Relaxed structures from a DFT study of an O vacancy near the interface of HfO2/SiO2 on Si(001)

They can include metastable forms and reference structures, such as a clean host or a free molecule. Learned potentials proposed many of the starting structures, and made any amorphous part.

A periodic cell (H4Hf33O129Si122), relaxed in r2SCAN:
288
Lattice="10.8885 0 0 0 10.8885 0 1.0762 -0.3654 37.9438" pbc="T T T"
O 2.862 2.726 0.127
O 8.324 8.11 0.181
Si 9.469 9.264 0.248
Si 4.041 3.851 0.274
Si 1.598 1.731 0.402
Si 2.01 7.043 0.358
Si 4.109 9.383 0.403
Si 7.519 1.794 0.549
Si 7.207 6.968 0.48
Si 9.189 3.575 0.589
Si 0.249 8.142 1.527
Si 2.831 0.047 1.598
Si 5.682 2.775 1.638
Si 8.49 0.016 1.698
Si 3.034 5.459 1.706
Si 5.639 8.191 1.728
Si 0.107 2.761 1.839
Si 8.314 5.38 1.782
Si 4.277 1.373 2.962
Si 9.79 6.79 2.984
Si 1.535 9.526 2.985
Si 7.04 9.569 3.032
Si 6.933 4.098 3.145
Si 1.567 4.154 3.058
Si 4.348 6.8 3.115
Si 9.789 1.29 3.18
Si 5.634 0.021 4.372
Si 2.934 2.733 4.364
Si 8.354 2.7 4.429
Si 0.219 5.485 4.429
Si 2.917 8.184 4.375
Si 8.409 8.161 4.356
Si 5.65 5.461 4.521
Si 0.261 10.831 4.481
Si 1.611 1.366 5.778
Si 6.985 1.357 5.773
Si 4.255 4.076 5.792
Si 9.738 4.085 5.766
Si 1.572 6.84 5.773
Si 7.062 6.831 5.793
Si 4.29 9.537 5.754
Si 9.739 9.492 5.785
Si 8.365 -0.01 7.106
Si 0.218 2.721 7.124
Si 5.64 2.724 7.131
Si 2.913 5.465 7.127
Si 5.665 8.184 7.129
Si 2.955 0.011 7.152
Si 8.396 5.443 7.155
Si 0.208 8.153 7.156
Si 4.317 1.374 8.518
Si 9.719 1.353 8.47
Si 1.564 4.108 8.487
Si 7.003 4.076 8.493
Si 4.297 6.802 8.486
Si 9.747 6.801 8.531
Si 1.573 9.522 8.494
Si 7.03 9.539 8.499
Si 11.059 -0.028 9.827
Si 8.351 2.699 9.849
Si 2.956 2.776 9.835
Si 5.695 0.018 9.864
Si 5.65 5.438 9.859
Si 11.098 5.434 9.882
Si 2.952 8.171 9.853
Si 8.369 8.168 9.876
Si 1.562 1.373 11.076
Si 9.686 4.074 11.198
Si 1.586 6.811 11.217
Si 6.991 6.806 11.224
Si 4.354 9.53 11.194
Si 7.028 1.351 11.286
Si 4.319 4.097 11.274
Si 9.708 9.528 11.267
Si 2.966 0.076 12.405
Si 11.064 2.649 12.441
Si 8.337 5.447 12.581
Si 2.964 5.505 12.608
Si 5.68 8.176 12.628
Si 11.11 8.163 12.58
Si 8.33 -0.046 12.697
Si 5.678 2.72 12.662
Si 1.534 4.031 13.725
Si 1.667 9.598 13.751
Si 4.279 1.302 13.935
Si 9.783 1.316 13.935
Si 9.733 6.802 13.934
Si 7.011 4.109 14.043
Si 4.252 6.916 14.044
Si 7.001 9.474 14.155
Si 2.627 2.502 15.081
Si 10.937 5.173 15.083
Si 0.555 0.173 15.171
Si 8.727 2.955 15.207
Si 3.278 8.767 15.229
Si 5.095 10.391 15.246
Si 5.842 5.763 15.313
Si 8.238 7.836 15.458
O 1.566 1.377 15.62
O 9.845 4.073 15.691
O 7.057 6.756 15.772
H 0.839 5.805 16.162
O 3.064 3.299 16.429
O 8.186 2.176 16.541
H 5.371 -0.063 16.646
O 11.194 10.236 16.571
O 5.079 5.425 16.715
O 2.49 8.648 16.696
O 8.914 8.098 16.94
Si 1.282 9.356 17.545
O 6.483 3.592 17.855
Si 7.85 2.738 18.023
Si 2.59 3.372 17.975
O 10.024 5.912 17.982
O 1.065 3.974 18.076
Si 5.304 4.667 18.117
Si 9.782 7.504 18.186
O 11.224 8.237 18.229
O 9.221 3.478 18.521
O 2.668 1.901 18.619
O 3.827 4.21 18.645
Si 10.502 4.5 18.646
O 1.958 10.26 18.703
O 7.391 1.562 19.009
O 5.94 5.598 19.28
Si 2.048 0.75 19.555
O 8.99 7.75 19.61
O 11.428 1.261 19.904
O 6.612 10.131 20.027
O 10.742 4.767 20.213
Si 7.479 0.609 20.298
O 9.073 0.302 20.458
Si 6.4 5.241 20.792
O 2.893 0.557 20.913
Si 10.354 1.051 21.067
O 7.848 4.594 21.066
Si 9.209 8.024 21.198
O 5.317 4.201 21.443
Hf 5.99 8.857 21.365
O 6.387 6.72 21.483
O 10.4 8.975 21.52
O 7.027 1.271 21.692
O 3.257 5.761 21.693
Hf 9.731 4.496 21.822
O 10.023 2.45 21.899
O 4.135 8.262 21.894
O 7.877 8.613 22.041
O 9.342 6.622 22.069
O 2.951 3.115 22.214
Si 3.934 4.384 22.22
O 1.545 7.705 22.166
O 10.973 0.289 22.358
Si 3.01 7.199 22.38
O 5.296 10.386 22.603
Hf 3.169 1.018 22.823
O 11.309 4.825 23.143
Hf 0.665 9.247 23.12
Hf 7.602 6.682 23.309
O 2.544 9.959 23.348
Hf 6.562 0.86 23.584
O 1.576 1.826 23.715
O 6.474 5.073 23.8
O 3.864 4.62 23.875
O 8.863 4.893 23.931
Hf 10.417 1.561 23.965
O 8.399 2.03 24.015
O 5.884 7.669 23.997
O 3.35 7.227 24.055
Hf 4.425 9.222 24.129
Hf 1.861 3.828 24.172
Hf 10.435 6.036 24.734
O 11.449 7.839 24.658
O 10.621 10.617 24.741
O 8.731 7.469 24.785
O 6.194 10.137 24.919
O 3.777 0.453 24.984
Hf 7.487 3.642 24.97
Hf 5.052 5.977 24.977
O 11.003 3.102 25.257
O 6.556 1.681 25.544
O 1.388 5.499 25.467
Hf 4.555 2.264 25.802
O 2.708 3.038 25.908
O 5.598 4.069 25.915
Hf 2.148 7.338 25.999
O 3.7 8.821 26.018
O 6.695 6.309 26.319
O 3.768 6.067 26.505
O 8.593 9.775 26.534
O 9.791 6.008 26.607
Hf 6.794 -0.25 26.77
O 1.456 0.797 26.824
Hf 8.299 7.6 26.781
Hf 10.509 10.433 26.782
O 7.985 3.762 26.88
O 1.269 9.135 26.864
Hf 3.014 10.504 26.898
O 9.926 1.469 27.027
Hf 0.93 2.735 27.151
O 4.699 0.848 27.353
O 6.49 8.811 27.57
Hf 6.506 4.917 27.865
O 9.969 7.953 28.026
O 1.945 6.923 28.067
O 7.264 1.138 28.188
O 10.381 3.927 28.199
O 2.234 3.812 28.318
Hf 8.864 2.511 28.358
O 4.91 3.619 28.382
Hf 3.364 5.492 28.478
O 8.018 6.175 28.537
Hf 9.948 5.867 28.75
O 5.222 6.372 28.848
O 2.77 9.753 28.839
O 10.616 10.348 28.87
Hf 0.828 8.527 28.969
Hf 5.605 1.873 29.214
O 0.93 1.879 29.337
O 7.29 3.483 29.395
Hf 5.761 8.315 29.392
O 5.411 10.487 29.673
O 3.727 1.514 29.889
O 11.071 6.95 30.11
Hf 2.359 2.981 30.195
O 9.278 1.899 30.256
O 2.927 5.119 30.373
O 7.375 8.196 30.37
Hf 3.598 10.369 30.51
Hf 10.897 0.508 30.573
O 9.534 4.683 30.736
O 4.382 8.469 30.872
O 0.934 9.376 30.875
O 5.846 2.519 31.233
Hf 7.929 3.26 31.383
O 1.944 0.872 31.598
O 1.054 3.708 31.637
Si 7.71 8.412 31.936
Si 10.575 4.52 31.953
O 3.496 3.387 32.07
O 7.071 4.941 32.069
Hf 11.166 7.882 32.131
O 9.173 7.856 32.197
O 9.879 0.103 32.263
O 2.392 7.223 32.253
O 7.46 9.963 32.297
Si 4.828 2.609 32.511
Hf 2.513 5.196 32.45
O 7.808 1.718 32.611
O 11.234 5.829 32.618
O 3.21 9.848 32.689
O 6.498 7.602 32.757
Si 8.406 0.257 32.907
O 4.26 1.125 32.881
O 4.722 5.954 32.935
Si 2.745 0.486 32.985
Hf 4.053 7.963 32.953
O 9.762 3.602 33.055
Si 6.372 5.947 33.088
O 5.439 3.325 33.843
O 11.194 8.728 33.924
O 1.923 0.783 34.307
O 2.437 5.204 34.411
O 8.258 0.075 34.53
O 7.182 5.841 34.501
Si 9.98 3.445 34.717
O 3.411 7.623 34.808
O 11.505 2.888 35.059
O 8.783 2.517 35.243
O 9.253 7.471 35.232
O 3.483 2.544 35.322
O 9.635 4.919 35.271
Si 1.952 1.961 35.434
Si 5.11 2.802 35.37
Si 2.438 6.457 35.432
Si 10.751 8.142 35.353
Si 7.809 1.247 35.547
O 6.195 1.574 35.513
Si 8.481 6.064 35.464
O 11.819 6.983 35.719
O 5.438 3.807 36.613
O 10.804 9.224 36.595
O 1.859 1.27 36.898
O 2.865 5.887 36.895
O 8.159 0.783 37.045
O 7.861 5.994 36.964
H 5.835 9.59 37.137
H 10.751 3.634 37.203
O 4.104 7.882 37.868

A periodic cell (H4Hf33O129Si122, charge +1, net moment 1 μB), relaxed in r2SCAN:
288
Lattice="10.8885 0 0 0 10.8885 0 1.0762 -0.3654 37.9438" pbc="T T T"
O 2.841 2.722 0.084
O 8.306 8.093 0.157
Si 4.019 3.848 0.251
Si 9.448 9.251 0.257
Si 1.589 1.718 0.39
Si 1.997 7.041 0.363
Si 4.094 9.376 0.387
Si 7.19 6.952 0.47
Si 7.501 1.785 0.561
Si 9.172 3.567 0.577
Si 0.234 8.138 1.528
Si 2.824 0.043 1.587
Si 5.662 2.779 1.625
Si 8.478 0.009 1.702
Si 3.025 5.455 1.698
Si 5.625 8.186 1.711
Si 0.098 2.758 1.82
Si 8.304 5.375 1.772
Si 4.263 1.376 2.951
Si 1.553 4.152 3.045
Si 9.776 6.787 2.978
Si 1.525 9.529 2.976
Si 7.023 9.563 3.024
Si 6.918 4.1 3.133
Si 4.339 6.799 3.105
Si 9.782 1.292 3.17
Si 8.397 8.164 4.348
Si 5.623 0.027 4.359
Si 2.922 2.738 4.353
Si 8.344 2.705 4.414
Si 0.21 5.487 4.418
Si 2.908 8.188 4.362
Si 5.643 5.466 4.512
Si 0.255 10.838 4.471
Si 4.279 9.545 5.74
Si 1.602 1.374 5.768
Si 6.976 1.364 5.757
Si 4.246 4.082 5.778
Si 9.726 4.093 5.752
Si 1.563 6.848 5.759
Si 7.053 6.838 5.785
Si 9.73 9.501 5.771
Si 2.948 0.022 7.139
Si 8.359 0.003 7.09
Si 0.21 2.734 7.109
Si 5.632 2.733 7.116
Si 2.908 5.478 7.111
Si 8.39 5.454 7.144
Si 0.202 8.166 7.141
Si 5.658 8.197 7.116
Si 4.311 1.384 8.506
Si 9.711 1.37 8.454
Si 1.558 4.125 8.467
Si 6.992 4.09 8.476
Si 4.289 6.818 8.472
Si 9.74 6.817 8.517
Si 1.566 9.536 8.48
Si 7.024 9.555 8.481
Si 11.054 -0.008 9.808
Si 8.343 2.718 9.83
Si 2.953 2.798 9.814
Si 5.644 5.458 9.842
Si 2.948 8.19 9.841
Si 5.692 0.029 9.851
Si 11.101 5.457 9.862
Si 8.363 8.19 9.858
Si 1.559 1.397 11.052
Si 9.681 4.103 11.167
Si 1.585 6.832 11.206
Si 6.982 6.833 11.206
Si 4.354 9.541 11.187
Si 9.703 9.552 11.247
Si 7.022 1.37 11.266
Si 4.311 4.122 11.255
Si 2.972 0.107 12.377
Si 11.056 2.68 12.406
Si 8.344 5.487 12.55
Si 5.674 2.745 12.634
Si 2.965 5.531 12.601
Si 5.675 8.184 12.635
Si 11.109 8.193 12.561
Si 8.326 -0.022 12.677
Si 1.517 4.061 13.696
Si 1.673 9.631 13.718
Si 4.276 1.337 13.915
Si 9.777 1.357 13.9
Si 9.728 6.843 13.92
Si 7.017 4.142 13.991
Si 4.251 6.918 14.072
Si 7.001 9.503 14.143
Si 2.614 2.538 15.048
Si 0.551 0.217 15.115
Si 10.929 5.209 15.059
Si 8.723 3.004 15.163
Si 3.284 8.809 15.202
Si 5.097 10.429 15.223
Si 5.87 5.754 15.317
Si 8.233 7.869 15.452
O 1.566 1.407 15.613
O 9.834 4.116 15.676
O 7.057 6.783 15.765
H 0.814 5.842 16.152
O 3.053 3.383 16.375
O 8.146 2.245 16.496
O 11.14 10.251 16.494
H 5.361 -0.033 16.629
O 2.5 8.735 16.682
O 5.226 5.318 16.753
O 8.885 8.115 16.96
Si 1.24 9.402 17.472
Si 2.585 3.443 17.916
Si 7.915 2.704 18.021
O 6.467 3.432 18.088
O 1.084 4.077 18.063
O 10.009 5.951 18.062
Si 5.349 4.597 18.178
Si 9.789 7.546 18.182
O 11.237 8.25 18.171
O 2.583 1.948 18.504
O 9.252 3.509 18.482
O 3.833 4.209 18.647
Si 10.514 4.527 18.656
O 1.802 10.337 18.665
O 7.734 1.421 18.965
O 5.958 5.55 19.35
Si 1.962 0.835 19.46
O 9.077 7.854 19.647
O 11.391 1.42 19.967
O 6.78 10.12 20.017
O 10.745 4.68 20.25
Si 7.606 0.603 20.326
O 9.144 0.31 20.826
O 2.892 0.609 20.762
Si 6.414 5.188 20.864
O 7.861 4.53 21.132
Si 10.471 1.107 21.245
Si 9.278 8.038 21.24
Hf 6.079 8.779 21.246
O 5.308 4.161 21.515
O 6.406 6.684 21.537
O 6.96 1.387 21.59
O 10.403 9.018 21.718
Hf 9.743 4.512 21.868
O 3.338 5.815 21.851
O 4.207 8.338 21.995
O 9.381 6.611 22.058
O 7.916 8.567 22.054
O 10.063 2.425 22.193
O 2.902 3.171 22.307
Si 3.955 4.395 22.325
O 1.616 7.739 22.299
O 11.418 0.355 22.354
Si 3.096 7.269 22.502
O 5.774 10.141 22.631
Hf 2.69 1.026 22.67
O 11.316 4.914 23.194
Hf 0.714 9.26 23.256
Hf 7.651 6.786 23.362
Hf 6.592 0.98 23.478
O 2.613 10.005 23.492
O 6.441 5.232 23.763
O 1.471 1.967 23.935
O 8.875 4.952 23.941
O 4.286 1.008 23.978
O 3.903 4.586 24.001
Hf 4.562 9.363 24.104
O 5.975 2.702 24.175
Hf 1.834 3.951 24.245
O 3.465 7.327 24.167
O 5.994 7.786 24.233
Hf 10.371 1.641 24.29
O 8.327 1.909 24.305
Hf 10.5 6.072 24.814
O 8.871 7.497 24.817
O 11.506 7.918 24.823
O 10.638 10.601 24.767
Hf 7.46 3.836 24.946
Hf 5.109 6.055 25.057
O 6.218 10.512 25.093
O 10.95 3.284 25.396
O 1.51 5.628 25.501
Hf 4.468 2.444 25.585
O 2.681 3.125 25.964
O 3.773 9.198 26.047
O 5.53 4.128 26.078
Hf 2.257 7.471 26.109
O 6.947 6.038 26.222
O 9.839 5.871 26.646
O 3.909 6.297 26.629
O 8.546 9.706 26.681
Hf 8.386 7.511 26.819
Hf 10.491 10.286 26.824
O 1.67 0.802 26.914
O 9.999 1.376 26.868
O 7.856 3.468 26.876
O 4.759 1.081 27.025
Hf 6.573 10.322 27.029
O 1.371 9.155 27.054
Hf 0.949 2.667 27.222
O 6.59 8.356 27.471
Hf 3.123 10.481 27.48
Hf 6.551 4.807 27.909
O 10.028 7.877 28.015
O 2.005 6.931 28.145
O 7.193 0.963 28.195
O 10.288 3.773 28.228
Hf 8.852 2.31 28.304
O 2.148 3.817 28.372
O 4.841 3.682 28.493
Hf 3.372 5.425 28.521
O 8.052 6.074 28.576
O 5.023 9.984 28.631
Hf 9.97 5.723 28.796
O 5.265 6.212 28.94
O 10.554 10.341 28.863
Hf 5.579 1.922 29.131
Hf 11.669 8.462 29.092
O 7.301 3.368 29.343
Hf 5.768 8.098 29.324
O 2.531 9.734 29.252
O 0.876 1.839 29.355
O 3.661 1.399 29.584
O 11.071 6.808 30.141
O 9.204 1.789 30.234
Hf 2.339 2.891 30.201
O 7.404 8.265 30.301
O 2.954 5.056 30.398
Hf 10.853 0.44 30.621
Hf 3.829 10.429 30.636
O 9.524 4.591 30.74
O 4.612 8.58 30.924
O 11.449 9.299 30.974
O 5.785 2.546 31.159
Hf 7.904 3.185 31.368
O 1.957 0.813 31.543
O 1.037 3.633 31.619
Si 7.689 8.368 31.893
Si 10.557 4.424 31.965
O 7.063 4.88 32.043
O 3.444 3.28 32.074
O 2.395 7.164 32.199
O 9.102 7.711 32.203
Hf 11.079 7.769 32.208
O 7.497 9.914 32.291
O 9.868 0.214 32.354
Si 4.815 2.543 32.471
Hf 2.499 5.13 32.461
O 7.684 1.668 32.599
O 4.258 1.001 32.693
O 11.226 5.715 32.658
O 6.473 7.543 32.689
O 3.158 9.773 32.679
Si 8.366 0.246 32.938
O 4.712 5.89 32.918
Si 2.705 0.415 32.957
O 9.724 3.504 33.043
Hf 4.037 7.895 32.953
Si 6.369 5.897 33.059
O 5.412 3.227 33.812
O 11.142 8.701 33.936
O 1.912 0.751 34.276
O 2.445 5.173 34.414
O 8.186 0.041 34.547
O 7.165 5.809 34.475
Si 9.941 3.386 34.717
O 3.402 7.587 34.794
O 11.473 2.836 35.038
O 8.735 2.474 35.242
O 9.605 4.874 35.235
O 9.237 7.428 35.233
O 3.454 2.501 35.274
Si 1.925 1.921 35.422
Si 5.076 2.764 35.365
Si 2.429 6.425 35.441
Si 10.725 8.111 35.377
O 6.148 1.532 35.535
Si 8.459 6.023 35.457
Si 7.76 1.21 35.577
O 11.806 6.951 35.697
O 5.403 3.8 36.576
O 10.794 9.201 36.599
O 1.847 1.231 36.879
O 2.852 5.871 36.901
O 7.844 5.957 36.955
O 8.129 0.753 37.065
H 5.813 9.579 37.114
H 10.717 3.619 37.182
O 4.083 7.878 37.85

A periodic cell (H4Hf33O129Si122, charge +1, net moment 1 μB), relaxed in r2SCAN:
288
Lattice="10.8885 0 0 0 10.8885 0 1.0762 -0.3654 37.9438" pbc="T T T"
O 2.871 2.722 0.1
O 8.336 8.101 0.157
Si 4.047 3.849 0.273
Si 9.474 9.261 0.251
Si 1.612 1.723 0.396
Si 2.019 7.043 0.374
Si 4.119 9.376 0.394
Si 7.218 6.963 0.477
Si 7.527 1.789 0.552
Si 9.198 3.568 0.58
Si 0.257 8.144 1.529
Si 2.846 0.043 1.59
Si 5.69 2.773 1.633
Si 8.499 0.012 1.699
Si 3.047 5.455 1.709
Si 5.65 8.188 1.72
Si 0.121 2.758 1.827
Si 8.328 5.377 1.773
Si 4.288 1.371 2.956
Si 9.801 6.787 2.979
Si 1.549 9.528 2.981
Si 7.049 9.565 3.029
Si 1.577 4.15 3.053
Si 6.946 4.097 3.136
Si 4.364 6.798 3.112
Si 9.804 1.29 3.172
Si 5.647 0.022 4.365
Si 2.947 2.732 4.358
Si 8.369 2.701 4.419
Si 0.232 5.485 4.422
Si 2.932 8.185 4.367
Si 8.421 8.16 4.351
Si 5.667 5.461 4.515
Si 0.276 10.833 4.475
Si 4.303 9.539 5.746
Si 1.626 1.367 5.772
Si 7 1.359 5.761
Si 4.271 4.075 5.783
Si 9.751 4.087 5.756
Si 1.587 6.842 5.764
Si 7.077 6.831 5.788
Si 9.754 9.494 5.776
Si 2.97 0.013 7.144
Si 8.381 -0.006 7.093
Si 0.233 2.725 7.113
Si 5.657 2.725 7.122
Si 8.413 5.446 7.147
Si 2.93 5.468 7.114
Si 0.225 8.157 7.146
Si 5.68 8.187 7.119
Si 4.334 1.375 8.509
Si 9.736 1.358 8.457
Si 1.582 4.112 8.472
Si 7.019 4.079 8.483
Si 4.312 6.806 8.474
Si 9.764 6.806 8.522
Si 1.589 9.524 8.486
Si 7.046 9.545 8.484
Si 11.077 -0.02 9.814
Si 8.369 2.703 9.836
Si 2.975 2.784 9.819
Si 5.666 5.445 9.845
Si 2.97 8.174 9.845
Si 5.712 0.017 9.855
Si 11.123 5.442 9.867
Si 8.386 8.18 9.859
Si 1.585 1.38 11.059
Si 9.711 4.082 11.176
Si 1.607 6.814 11.211
Si 7.004 6.821 11.203
Si 4.372 9.527 11.19
Si 7.045 1.354 11.269
Si 4.333 4.106 11.258
Si 9.726 9.537 11.25
Si 2.987 0.083 12.39
Si 11.091 2.661 12.422
Si 8.364 5.47 12.541
Si 5.693 2.726 12.635
Si 2.987 5.512 12.607
Si 5.694 8.171 12.633
Si 11.13 8.175 12.563
Si 8.348 -0.039 12.68
Si 1.556 4.037 13.721
Si 1.687 9.605 13.737
Si 4.3 1.311 13.919
Si 9.803 1.333 13.906
Si 9.748 6.818 13.912
Si 7.035 4.132 13.982
Si 4.27 6.909 14.07
Si 7.021 9.483 14.143
Si 0.564 0.184 15.142
Si 2.644 2.498 15.071
Si 8.745 2.994 15.142
Si 10.955 5.192 15.058
Si 3.301 8.79 15.223
Si 5.12 10.407 15.231
Si 5.882 5.741 15.31
Si 8.249 7.842 15.439
O 1.583 1.374 15.619
O 9.857 4.098 15.67
O 7.073 6.76 15.775
H 0.841 5.832 16.147
O 3.095 3.271 16.435
O 8.146 2.235 16.462
O 11.177 10.241 16.539
H 5.391 -0.048 16.634
O 5.203 5.306 16.733
O 2.524 8.714 16.707
O 8.922 8.098 16.935
Si 1.274 9.382 17.515
Si 7.9 2.688 17.984
Si 2.59 3.377 17.962
O 6.456 3.422 18.049
O 1.079 4.005 18.041
O 10.039 5.915 18.003
Si 5.332 4.579 18.154
Si 9.81 7.508 18.157
O 11.251 8.231 18.196
O 9.236 3.486 18.47
Si 10.515 4.491 18.62
O 2.593 1.926 18.654
O 3.828 4.194 18.657
O 1.862 10.298 18.717
O 7.693 1.388 18.895
O 5.953 5.528 19.324
Si 1.94 0.781 19.561
O 9.051 7.763 19.608
O 11.318 1.305 19.955
O 6.705 10.097 19.951
O 10.748 4.679 20.209
Si 7.512 0.592 20.261
O 9.028 0.29 20.802
Si 6.405 5.155 20.833
O 2.768 0.572 20.933
O 7.861 4.53 21.115
Si 10.367 1.067 21.218
Si 9.27 7.997 21.192
Hf 6.071 8.729 21.182
O 6.836 1.399 21.496
O 5.314 4.142 21.521
O 6.38 6.643 21.515
O 10.398 9.007 21.59
O 3.297 5.773 21.728
Hf 9.757 4.501 21.832
O 4.204 8.291 21.921
O 7.906 8.519 21.994
O 9.99 2.436 22.104
O 9.401 6.597 22.065
O 1.61 7.766 22.135
Si 3.947 4.401 22.307
O 11.176 0.353 22.44
O 2.959 3.128 22.353
Si 3.059 7.229 22.381
O 5.775 10.073 22.588
Hf 2.863 1.033 22.847
Hf 0.69 9.242 23.144
O 11.317 4.874 23.172
Hf 7.629 6.714 23.308
Hf 6.517 0.923 23.376
O 2.61 9.96 23.431
O 6.419 5.169 23.784
O 1.45 1.966 23.891
O 8.83 4.885 23.916
O 3.859 4.674 23.953
Hf 4.543 9.239 24.032
Hf 10.352 1.616 24.147
O 3.394 7.274 24.052
O 5.967 7.732 24.144
O 8.26 1.922 24.202
Hf 1.848 3.926 24.25
O 5.774 2.406 24.497
O 11.447 7.831 24.636
Hf 10.419 6.012 24.78
O 8.777 7.444 24.802
O 10.57 10.606 24.754
Hf 7.369 3.712 24.893
Hf 5.06 6.061 25.042
O 6.126 10.476 25.021
O 3.613 0.797 25.081
O 10.917 3.261 25.35
O 1.408 5.581 25.509
O 3.728 8.943 25.938
O 2.655 3.177 26.026
O 5.548 4.248 26.026
Hf 2.16 7.434 25.976
Hf 4.472 2.452 26.105
O 6.766 6.263 26.334
O 3.764 6.21 26.56
O 8.52 9.701 26.584
O 9.79 5.973 26.655
O 1.37 0.847 26.84
O 7.868 3.609 26.826
Hf 8.318 7.537 26.806
O 1.237 9.174 26.825
Hf 10.436 10.419 26.79
Hf 2.972 10.593 26.803
O 9.866 1.467 26.925
Hf 6.66 10.423 26.921
Hf 0.879 2.773 27.209
O 4.76 0.757 27.349
O 6.433 8.598 27.594
Hf 6.486 4.842 27.87
O 7.265 1.051 28.094
O 1.903 6.992 28.068
O 9.946 7.936 28.07
O 4.941 3.292 28.16
O 10.304 3.898 28.226
Hf 8.819 2.459 28.32
O 2.201 3.856 28.377
Hf 3.243 5.572 28.497
O 8.001 6.106 28.565
Hf 9.928 5.845 28.815
O 2.717 9.791 28.793
O 5.191 6.216 28.885
O 10.569 10.369 28.871
Hf 11.681 8.554 28.98
Hf 5.64 1.725 29.254
O 0.921 1.897 29.349
O 7.251 3.411 29.379
Hf 5.74 8.159 29.448
O 5.423 10.39 29.617
O 3.737 1.464 29.881
O 11.088 6.945 30.124
O 9.242 1.868 30.227
Hf 2.375 2.958 30.232
O 2.969 5.106 30.396
O 7.373 8.136 30.392
Hf 3.565 10.318 30.466
Hf 10.885 0.515 30.585
O 9.534 4.675 30.746
O 4.326 8.404 30.836
O 0.927 9.385 30.875
O 5.835 2.496 31.23
Hf 7.922 3.245 31.384
O 1.953 0.872 31.582
O 1.057 3.705 31.637
Si 10.575 4.509 31.969
O 7.053 4.93 32.046
Si 7.716 8.39 31.955
O 3.495 3.359 32.086
O 9.182 7.84 32.203
Hf 11.178 7.873 32.154
O 9.879 0.113 32.269
O 2.388 7.208 32.276
O 7.471 9.949 32.274
Si 4.834 2.587 32.527
Hf 2.521 5.182 32.48
O 7.797 1.703 32.595
O 11.234 5.817 32.631
O 3.212 9.831 32.647
O 6.491 7.591 32.767
Si 8.4 0.247 32.912
O 4.276 1.099 32.883
O 4.717 5.943 32.94
Si 2.759 0.471 32.971
O 9.754 3.579 33.048
Hf 4.044 7.95 32.987
Si 6.37 5.926 33.092
O 5.451 3.315 33.843
O 11.195 8.728 33.928
O 1.933 0.761 34.29
O 2.443 5.194 34.427
O 8.239 0.059 34.526
O 7.195 5.816 34.488
Si 9.982 3.422 34.721
O 3.406 7.612 34.818
O 11.51 2.863 35.035
O 8.779 2.495 35.227
O 9.255 7.458 35.214
O 3.485 2.534 35.296
O 9.642 4.902 35.257
Si 1.959 1.938 35.426
Si 5.112 2.794 35.377
Si 10.746 8.139 35.361
O 6.192 1.561 35.511
Si 8.49 6.049 35.464
Si 2.431 6.444 35.457
Si 7.803 1.231 35.556
O 11.812 6.973 35.709
O 5.442 3.808 36.605
O 10.807 9.223 36.591
O 1.872 1.251 36.885
O 2.859 5.88 36.91
O 8.165 0.769 37.045
O 7.869 5.983 36.957
H 5.84 9.578 37.121
H 10.75 3.617 37.186
O 4.113 7.873 37.856
